Relaxed surfaces of CdSe4Mg2Ag2 (R-3m)

Miller indices refer to the conventional cell with roughly a = 4.0 Å, c = 40.5 Å. A slab's termination, or an adsorbate's site, needn't be the most stable one. Unless it was free, the lattice is the bulk crystal's, which may come from another functional.

A (1 0 -1 10) slab (16 Ag, 8 Cd, 16 Mg and 32 Se atoms), relaxed in r2SCAN+rVV10 with the first 18 atoms held:
72
Lattice="8.0563 0 0 0 17.8247 0 0 0 24.9757" pbc="T T F"
Se 0 12.218 12.309
Se 4.028 12.218 12.309
Ag 2.014 14.038 12.277
Ag 6.042 14.038 12.277
Mg 2.014 10.362 12.373
Mg 6.042 10.362 12.373
Se 0 8.446 12.488
Se 4.028 8.446 12.488
Cd 2.014 6.446 12.675
Cd 6.042 6.446 12.675
Se 0 4.446 12.862
Se 4.028 4.446 12.862
Se 0 0.674 13.04
Se 4.028 0.674 13.04
Mg 2.014 2.53 12.977
Mg 6.042 2.53 12.977
Ag 2.014 16.678 13.073
Ag 6.042 16.678 13.073
Se 0 3.529 7.022
Se 4.028 0.352 7.436
Se 4.028 14.17 7.44
Cd 1.821 1.744 7.508
Cd 6.235 1.744 7.508
Se 0 17.375 7.545
Se 0 13.523 7.676
Mg 1.781 15.472 7.98
Mg 6.275 15.472 7.98
Ag 2.412 12.164 8.232
Ag 5.645 12.164 8.232
Se 1.99 9.653 9.043
Se 6.066 9.653 9.043
Cd 0 4.188 9.648
Ag 0 11.425 9.624
Mg 4.028 7.952 9.822
Se 2.034 6.14 9.895
Se 6.022 6.14 9.895
Mg 0 8.031 9.885
Ag 4.028 10.914 10.134
Ag 4.028 13.846 10.129
Mg 0 0.075 10.238
Mg 4.028 0.303 10.15
Cd 4.028 4.166 10.177
Se 2.011 2.178 10.29
Se 6.045 2.178 10.29
Ag 0 14.147 10.288
Se 2.075 16.128 10.465
Se 5.981 16.128 10.465
Mg 0 12.635 14.859
Se 1.968 14.566 14.914
Se 6.089 14.566 14.914
Se 2 10.734 15.136
Se 6.056 10.734 15.136
Ag 4.028 16.604 15.065
Ag 0 1.999 15.212
Cd 0 8.794 15.219
Cd 4.028 8.794 15.199
Ag 0 16.81 15.215
Mg 4.028 4.878 15.485
Mg 0 4.966 15.463
Se 2.037 6.802 15.459
Se 6.02 6.802 15.459
Mg 4.028 12.707 15.543
Ag 4.028 1.534 15.64
Se 2.019 3.262 16.304
Se 6.037 3.262 16.304
Ag 1.587 0.716 17.092
Ag 6.469 0.716 17.092
Mg 2.378 15.3 17.415
Mg 5.679 15.3 17.415
Se 4.028 17.363 17.646
Se 0 16.477 17.893
Se 4.028 13.454 18.013

A (10-17) slab (8 Ag, 4 Cd, 8 Mg and 16 Se atoms), relaxed in r2SCAN+rVV10 with the first 18 atoms held:
36
Lattice="4.0281 0 0 -2.0141 15.7721 0 0 0 25.1244" pbc="T T F"
Ag 2.014 8.22 10.188
Se 0 10.021 10.461
Mg 2.014 11.861 10.709
Se 0 13.769 10.917
Cd 0 0 11.068
Se 2.014 2.003 11.219
Mg 0 3.911 11.427
Se 2.014 5.751 11.676
Ag 0 7.552 11.948
Ag 0 10.021 13.176
Se 2.014 11.821 13.449
Mg 0 13.662 13.697
Se 2.014 15.57 13.905
Cd 2.014 1.8 14.056
Se 0 3.803 14.207
Mg 2.014 5.711 14.415
Se 0 7.552 14.664
Ag 2.014 9.352 14.936
Se 2.014 8.317 7.368
Ag 0 6.559 7.505
Mg 0 10.083 7.868
Se 2.014 12.054 7.925
Se 0 0.241 8.249
Cd 0 13.991 8.216
Se 0 3.923 8.415
Mg 2.014 2.108 8.585
Ag 2.014 5.613 9.059
Ag 2.014 11.96 16.065
Mg 2.014 15.465 16.539
Se 0 13.649 16.71
Se 2.014 1.559 16.875
Cd 0 3.581 16.908
Se 2.014 5.519 17.199
Mg 0 7.489 17.256
Ag 0 11.014 17.619
Se 2.014 9.255 17.756

A (1 0 -1 10) slab (8 Ag, 4 Cd, 8 Mg and 16 Se atoms), relaxed in r2SCAN+rVV10 with the first 9 atoms held:
36
Lattice="4.0281 0 0 0 17.8247 0 0 0 24.8607" pbc="T T F"
Se 0 12.218 12.309
Ag 2.014 14.038 12.277
Mg 2.014 10.362 12.373
Se 0 8.446 12.488
Cd 2.014 6.446 12.675
Se 0 4.446 12.862
Se 0 0.674 13.04
Mg 2.014 2.53 12.977
Ag 2.014 16.678 13.073
Se 2.053 3.618 6.392
Cd 0.041 2.034 6.755
Se 0.009 17.397 7.433
Se 0.001 13.867 7.452
Mg 2.02 15.721 7.806
Ag 2.017 12.279 8.15
Cd 2.034 4.042 8.942
Se 2.016 9.82 9.358
Mg 0.001 8.06 9.835
Ag 0.002 11.456 9.794
Se 2.015 6.392 9.926
Mg 4.027 0.226 9.967
Ag 0.002 14.204 10.088
Se 2.013 1.904 10.375
Se 2.015 16.085 10.516
Mg 0.002 12.521 14.862
Se 2.016 14.379 15.024
Ag 0.004 2.219 15.206
Cd 0 8.769 15.155
Se 2.017 10.72 15.228
Ag 0 17.171 15.226
Mg 4.023 5.074 15.407
Se 2.004 6.853 15.522
Se 2.015 3.438 16.508
Ag 2.017 0.906 16.855
Mg 2.01 15.715 17.066
Se 4.024 17.001 17.866

A (10-14) slab (16 Ag, 8 Cd, 16 Mg and 32 Se atoms), relaxed in r2SCAN+rVV10 with the first 28 atoms held:
72
Lattice="8.0563 0 0 0 14.2877 0 0 0 27.5938" pbc="T T F"
Se 0 7.655 11.434
Se 4.028 7.655 11.434
Se 2.014 3.226 11.729
Se 6.042 3.226 11.729
Mg 2.014 9.403 12.062
Mg 6.042 9.403 12.062
Ag 0 4.929 12.372
Ag 4.028 4.929 12.372
Se 0 11.225 12.664
Se 4.028 11.225 12.664
Cd 2.014 13.152 13.23
Cd 6.042 13.152 13.23
Se 0 0.791 13.797
Se 4.028 0.791 13.797
Ag 0 7.087 14.089
Ag 4.028 7.087 14.089
Mg 2.014 2.614 14.399
Mg 6.042 2.614 14.399
Se 2.014 8.79 14.732
Se 6.042 8.79 14.732
Se 0 4.362 15.027
Se 4.028 4.362 15.027
Mg 0 10.538 15.36
Mg 4.028 10.538 15.36
Ag 2.014 6.065 15.671
Ag 6.042 6.065 15.671
Se 2.014 12.361 15.962
Se 6.042 12.361 15.962
Se 0 13.282 7.057
Se 4.028 1.989 7.377
Ag 4.028 4.989 7.437
Se 2.035 6.677 7.929
Se 6.022 6.677 7.929
Mg 1.747 0.609 7.999
Mg 6.309 0.609 7.999
Se 0 2.45 8.561
Ag 0 5.017 8.556
Mg 4.028 8.23 8.899
Mg 0 8.264 8.906
Ag 2.582 3.386 9.143
Ag 5.474 3.386 9.143
Cd 0 11.948 9.317
Se 2.043 10.126 9.391
Se 6.014 10.126 9.391
Cd 4.028 11.93 10.048
Se 2.115 13.987 10.443
Se 5.942 13.987 10.443
Ag 2.044 5.827 10.485
Ag 6.012 5.827 10.485
Mg 0 1.465 11.099
Mg 4.028 1.378 11.253
Cd 4.028 0.008 16.647
Cd 0 0.03 16.692
Se 2.009 1.973 17.022
Se 6.047 1.973 17.022
Ag 1.501 8.332 17.298
Ag 6.555 8.332 17.298
Mg 0 3.964 17.543
Ag 4.028 7.011 17.692
Se 4.028 9.63 17.938
Mg 4.028 3.738 18.027
Mg 2.169 11.412 18.397
Mg 5.888 11.412 18.397
Se 1.937 5.518 18.453
Se 6.12 5.518 18.453
Se 0 9.964 18.886
Se 4.028 13.085 19.223
Ag 0 7.169 19.281
Se 0 13.807 19.445
Cd 2.215 0.935 19.636
Cd 5.842 0.935 19.636
Se 4.028 2.603 20.425

A (11-26) slab (24 Ag, 12 Cd, 24 Mg and 48 Se atoms), relaxed in r2SCAN+rVV10 with the first 38 atoms held:
108
Lattice="13.9539 0 0 2.3256 14.0972 0 0 0 25.9806" pbc="T T F"
Cd 2.326 12.946 11.06
Cd 9.303 12.946 11.06
Ag 3.488 6.607 11.272
Ag 10.465 6.607 11.272
Se 2.326 0.418 11.528
Se 9.303 0.418 11.528
Se 5.814 7.95 11.672
Se 12.791 7.95 11.672
Mg 4.651 1.882 11.964
Mg 11.628 1.882 11.964
Mg 8.14 9.338 12.086
Mg 15.117 9.338 12.086
Se 6.977 3.27 12.378
Se 13.954 3.27 12.378
Se 3.488 10.801 12.522
Se 10.465 10.801 12.522
Ag 2.326 4.612 12.779
Ag 9.303 4.612 12.779
Cd 5.814 12.371 12.99
Cd 12.791 12.371 12.99
Ag 6.977 6.032 13.202
Ag 13.954 6.032 13.202
Se 8.14 13.94 13.458
Se 15.117 13.94 13.458
Se 2.326 7.375 13.602
Se 9.303 7.375 13.602
Mg 1.163 1.306 13.895
Mg 8.14 1.306 13.895
Mg 4.651 8.762 14.016
Mg 11.628 8.762 14.016
Se 3.488 2.694 14.308
Se 10.465 2.694 14.308
Se 6.977 10.226 14.453
Se 13.954 10.226 14.453
Ag 5.814 4.037 14.709
Ag 12.791 4.037 14.709
Cd 2.326 11.795 14.92
Cd 9.303 11.795 14.92
Se 6.47 9.166 6.736
Se 13.435 9.185 6.708
Se 3.15 1.046 7.235
Se 9.578 1.524 7.648
Ag 6.606 6.868 7.749
Ag 13.586 6.868 7.655
Ag 4.354 8.698 7.927
Ag 11.337 8.69 7.92
Cd 0.934 0.085 7.988
Se 13.772 4.354 8.128
Se 6.774 4.352 8.199
Mg 11.576 2.855 8.429
Mg 8.059 10.201 8.418
Mg 4.681 2.809 8.479
Mg 14.922 10.236 8.459
Se 3.188 11.684 8.654
Se 10.232 11.726 8.769
Cd 12.254 13.476 9.033
Ag 8.703 5.765 9.314
Ag 1.706 5.885 9.267
Cd 6.145 13.634 9.29
Se 9.389 8.285 9.506
Se 13.029 1.031 9.577
Se 2.403 8.377 9.554
Mg 8.269 2.514 9.743
Se 5.976 1.048 9.812
Mg 0.988 2.816 10.044
Se 3.337 3.963 10.325
Ag 12.97 5.68 10.319
Mg 4.572 9.95 10.325
Mg 11.52 10.003 10.313
Ag 6.053 5.605 10.435
Se 10.501 3.983 10.456
Se 6.819 11.325 10.465
Se 13.793 11.457 10.47
Ag 10.227 5.04 15.545
Se 5.779 6.661 15.525
Se 4.812 13.285 15.51
Se 11.786 13.416 15.515
Mg 4.76 0.641 15.668
Mg 11.708 0.694 15.656
Ag 3.309 4.964 15.662
Se 12.942 6.681 15.655
Mg 1.337 7.829 15.936
Mg 8.01 8.13 16.238
Se 10.303 9.596 16.169
Se 13.876 2.267 16.426
Se 3.251 9.613 16.403
Se 6.891 2.359 16.475
Ag 14.574 4.759 16.714
Ag 7.577 4.88 16.667
Cd 12.46 11.107 16.691
Cd 6.352 11.265 16.948
Se 8.373 13.015 17.211
Se 15.417 13.057 17.326
Mg 1.358 0.408 17.521
Mg 11.598 7.835 17.502
Mg 8.221 0.444 17.562
Mg 4.704 7.789 17.551
Se 9.506 6.292 17.781
Se 2.508 6.29 17.853
Cd 15.346 10.559 17.992
Ag 11.926 1.947 18.053
Ag 4.943 1.955 18.061
Ag 9.674 3.776 18.232
Ag 2.694 3.776 18.326
Se 6.702 9.12 18.332
Se 13.13 9.598 18.745
Se 9.81 1.479 19.245
Se 2.844 1.46 19.273

A (10-17) slab (24 Ag, 12 Cd, 24 Mg and 48 Se atoms), relaxed in r2SCAN+rVV10 with the first 42 atoms held:
108
Lattice="12.0844 0 0 -2.0141 15.7721 0 0 0 26.352" pbc="T T F"
Cd 0 0 11.068
Cd 4.028 0 11.068
Cd 8.056 0 11.068
Se 2.014 2.003 11.219
Se 6.042 2.003 11.219
Se 10.07 2.003 11.219
Mg 0 3.911 11.427
Mg 4.028 3.911 11.427
Mg 8.056 3.911 11.427
Se 2.014 5.751 11.676
Se 6.042 5.751 11.676
Se 10.07 5.751 11.676
Ag 0 7.552 11.948
Ag 4.028 7.552 11.948
Ag 8.056 7.552 11.948
Ag 0 10.021 13.176
Ag 4.028 10.021 13.176
Ag 8.056 10.021 13.176
Se 2.014 11.821 13.449
Se 6.042 11.821 13.449
Se 10.07 11.821 13.449
Mg 0 13.662 13.697
Mg 4.028 13.662 13.697
Mg 8.056 13.662 13.697
Se 2.014 15.57 13.905
Se 6.042 15.57 13.905
Se 10.07 15.57 13.905
Cd 2.014 1.8 14.056
Cd 6.042 1.8 14.056
Cd 10.07 1.8 14.056
Se 0 3.803 14.207
Se 4.028 3.803 14.207
Se 8.056 3.803 14.207
Mg 2.014 5.711 14.415
Mg 6.042 5.711 14.415
Mg 10.07 5.711 14.415
Se 0 7.552 14.664
Se 4.028 7.552 14.664
Se 8.056 7.552 14.664
Ag 2.014 9.352 14.936
Ag 6.042 9.352 14.936
Ag 10.07 9.352 14.936
Se 2.294 8.197 7.232
Se 6.262 8.316 7.23
Se 10.357 8.183 7.304
Ag 4.327 6.38 7.694
Se 4.106 3.722 7.848
Se 5.636 12.078 7.826
Ag 0.421 6.448 7.944
Mg 0.285 9.773 7.948
Se 1.626 12.04 7.895
Se 9.674 12.041 7.946
Ag 7.113 6.03 7.965
Mg 8.387 9.716 7.995
Mg 4.251 9.84 7.952
Ag 9.888 5.643 8.146
Cd 3.791 13.877 8.246
Cd 7.812 13.873 8.246
Se 0.173 0.237 8.267
Se 4.182 0.17 8.304
Se 8.232 0.217 8.263
Cd -0.262 13.851 8.273
Mg 2.069 2.066 8.494
Mg 10.116 2.046 8.602
Mg 6.045 2.063 8.574
Se 0.002 3.93 8.614
Se 8.073 3.813 8.66
Ag 2.482 5.061 9.241
Ag 5.983 7.757 9.886
Ag 10.114 7.781 9.93
Ag 2.069 7.855 9.876
Se -0.087 9.903 10.54
Se 3.921 9.914 10.531
Se 7.894 9.899 10.544
Mg 5.919 11.818 10.467
Mg 1.898 11.808 10.566
Mg 9.917 11.77 10.643
Se 4.008 13.707 11.046
Se 7.983 13.722 11.044
Se -0.054 13.716 11.052
Ag 8.245 11.473 15.485
Ag 5.374 12.221 15.864
Ag 2.489 12.234 15.977
Se -0.031 13.505 16.509
Mg -1.941 15.463 16.519
Mg 1.951 15.433 16.573
Mg 5.984 15.56 16.589
Ag 0.207 10.793 16.658
Se 2.028 1.525 16.904
Se 10.093 1.537 16.877
Se 6.03 1.585 16.882
Cd -0.019 3.569 16.901
Cd 4.025 3.605 16.904
Cd 8.038 3.607 16.901
Se 8.04 13.697 17.041
Se 1.973 5.485 17.213
Se 6.012 5.533 17.2
Se 10.051 5.52 17.213
Mg 3.961 7.45 17.247
Mg 0.027 7.501 17.279
Mg 8.132 7.517 17.252
Se 4.024 13.767 17.467
Ag 9.972 11.879 17.599
Se 10.123 9.272 17.743
Se 6.049 9.136 17.834
Se 2.065 9.254 17.792
Ag 4.062 11.003 17.961
Ag 7.076 11.434 17.973

A (10-17) slab (24 Ag, 12 Cd, 24 Mg and 48 Se atoms), relaxed in r2SCAN+rVV10 with the first 54 atoms held:
108
Lattice="12.0844 0 0 -6.0422 15.7721 0 0 0 25.1244" pbc="T T F"
Ag -2.014 8.22 10.188
Ag 2.014 8.22 10.188
Ag 6.042 8.22 10.188
Se 0 10.021 10.461
Se 4.028 10.021 10.461
Se 8.056 10.021 10.461
Mg -2.014 11.861 10.709
Mg 2.014 11.861 10.709
Mg 6.042 11.861 10.709
Se -4.028 13.769 10.917
Se 0 13.769 10.917
Se 4.028 13.769 10.917
Cd 0 0 11.068
Cd 4.028 0 11.068
Cd 8.056 0 11.068
Se 2.014 2.003 11.219
Se 6.042 2.003 11.219
Se 10.07 2.003 11.219
Mg 0 3.911 11.427
Mg 4.028 3.911 11.427
Mg 8.056 3.911 11.427
Se -2.014 5.751 11.676
Se 2.014 5.751 11.676
Se 6.042 5.751 11.676
Ag 0 7.552 11.948
Ag 4.028 7.552 11.948
Ag 8.056 7.552 11.948
Ag 0 10.021 13.176
Ag 4.028 10.021 13.176
Ag 8.056 10.021 13.176
Se -2.014 11.821 13.449
Se 2.014 11.821 13.449
Se 6.042 11.821 13.449
Mg -4.028 13.662 13.697
Mg 0 13.662 13.697
Mg 4.028 13.662 13.697
Se -2.014 15.57 13.905
Se 2.014 15.57 13.905
Se 6.042 15.57 13.905
Cd 2.014 1.8 14.056
Cd 6.042 1.8 14.056
Cd 10.07 1.8 14.056
Se 0 3.803 14.207
Se 4.028 3.803 14.207
Se 8.056 3.803 14.207
Mg -2.014 5.711 14.415
Mg 2.014 5.711 14.415
Mg 6.042 5.711 14.415
Se 0 7.552 14.664
Se 4.028 7.552 14.664
Se 8.056 7.552 14.664
Ag -2.014 9.352 14.936
Ag 2.014 9.352 14.936
Ag 6.042 9.352 14.936
Ag 8.325 6.586 7.324
Se 6.255 8.322 7.325
Se -1.883 8.526 7.261
Se 2.226 8.168 7.395
Se 8.069 3.742 7.583
Ag -0.651 6.432 7.931
Mg 0.318 9.865 7.877
Mg 4.159 9.959 7.858
Mg 8.127 10.146 7.877
Se 1.851 12.035 7.915
Se 5.876 12.052 7.914
Se -2.231 12.187 7.921
Ag 4.492 6.576 8.057
Se 8.169 0.175 8.25
Se 0.146 0.308 8.229
Se 4.157 0.309 8.235
Cd -0.083 13.95 8.197
Cd 3.949 13.915 8.203
Cd -4.118 14.025 8.191
Mg 10.098 2.005 8.516
Mg 6.046 2.122 8.541
Mg 2.094 2.141 8.612
Se -0.023 3.988 8.617
Se 4.077 4.03 8.666
Ag 1.942 5.825 8.73
Ag 6.66 5.295 9.175
Ag 9.499 5.012 9.292
Ag -2.592 12.56 15.833
Ag 6.654 12.267 15.953
Ag 1.935 11.749 16.394
Se 4.075 13.539 16.457
Se -0.03 13.579 16.507
Mg 2.093 15.427 16.512
Mg 6.038 15.446 16.582
Mg -1.992 15.565 16.608
Se 6.185 1.489 16.896
Se 10.192 1.49 16.887
Se 2.122 1.63 16.877
Cd 7.979 3.544 16.933
Cd -0.072 3.62 16.926
Cd 3.961 3.651 16.922
Ag 4.48 10.982 17.056
Se 9.871 5.387 17.2
Se 1.869 5.545 17.208
Se 5.889 5.519 17.207
Mg 8.125 7.421 17.247
Mg 0.311 7.699 17.248
Ag -0.656 11.137 17.191
Mg 4.147 7.601 17.267
Se -4.022 13.834 17.537
Se 2.217 9.403 17.727
Se 6.251 9.245 17.796
Ag -3.761 10.978 17.798
Se -1.885 9.043 17.867
